Relaxed crystal structures

LiErW2O8 (P2/c), relaxed in r2SCAN:
{"group": "P2/c", "cell": {"a": 4.97, "b": 5.855, "c": 10.847, "beta": 114.41}, "sites": [["Li", "2e", 0, 0.2664, 0.25], ["Er", "2f", 0.5, 0.6871, 0.25], ["W", "4g", 0.2655, 0.1801, 0.0162], ["O", "4g", 0.1527, 0.1076, 0.5967], ["O", "4g", 0.2278, 0.3728, 0.135], ["O", "4g", 0.2834, 0.3671, 0.8892], ["O", "4g", 0.3481, 0.0897, 0.3875]]}

WO3 (P21/c), relaxed in r2SCAN:
{"group": "P2_1/c", "cell": {"a": 5.289, "b": 5.2, "c": 7.727, "beta": 91.37}, "sites": [["W", "4e", 0.2459, 0.2349, 0.2149], ["O", "4e", 0.0395, 0.5367, 0.2824], ["O", "4e", 0.2482, 0.1854, 0.4939], ["O", "4e", 0.4685, 0.5323, 0.7176]]}

LiErO2 (P21/c), relaxed in r2SCAN:
{"group": "P2_1/c", "cell": {"a": 6.072, "b": 6.101, "c": 6.146, "beta": 118.93}, "sites": [["Li", "4e", 0.2129, 0.1531, 0.4429], ["Er", "4e", 0.2647, 0.63, 0.5191], ["O", "4e", 0.0448, 0.6094, 0.7364], ["O", "4e", 0.492, 0.1674, 0.1625]]}
